Relaxed surfaces of Co (Fm-3m)

Miller indices refer to the conventional cell with roughly a = 3.5 Å. A slab's termination, or an adsorbate's site, needn't be the most stable one. Unless it was free, the lattice is the bulk crystal's, which may come from another functional.

A (111) slab (Co4, net moment 6.9 μB), relaxed in RPBE:
4
Lattice="2.5138 0 0 -1.2569 2.177 0 0 0 20.1774" pbc="T T F"
Co 0 0 7.06
Co 0 1.451 9.033
Co 1.257 0.726 11.145
Co 0 0 13.117

A (111) slab with F added as an adsorbate (Co16F, net moment 28.2 μB), relaxed in RPBE with the first 8 atoms held:
17
Lattice="5.0275 0 0 -2.5138 4.354 0 0 0 20.1774" pbc="T T F"
Co 0 0 5.81
Co 2.514 0 5.81
Co -1.257 2.177 5.81
Co 1.257 2.177 5.81
Co 0 1.451 7.783
Co 2.514 1.451 7.783
Co -1.257 3.628 7.783
Co 1.257 3.628 7.783
Co 1.263 0.729 9.891
Co 3.765 0.729 9.891
Co 0 2.903 9.896
Co 2.514 2.896 9.891
Co 0 0 11.811
Co 2.514 0.043 11.895
Co 1.294 2.155 11.895
Co 3.733 2.155 11.895
F 0 2.903 13.362

A (111) slab with F added as an adsorbate (Co16F, net moment 28.2 μB), relaxed in RPBE with the first 8 atoms held:
17
Lattice="5.0275 0 0 -2.5138 4.354 0 0 0 20.1774" pbc="T T F"
Co 0 0 5.81
Co 2.514 0 5.81
Co -1.257 2.177 5.81
Co 1.257 2.177 5.81
Co 0 1.451 7.783
Co 2.514 1.451 7.783
Co -1.257 3.628 7.783
Co 1.257 3.628 7.783
Co 1.252 0.729 9.889
Co 3.776 0.729 9.889
Co 0 2.897 9.889
Co 2.514 2.903 9.887
Co 2.514 0 11.799
Co 1.275 2.187 11.898
Co 3.753 2.187 11.898
Co 2.514 4.333 11.898
F 0 1.451 13.4
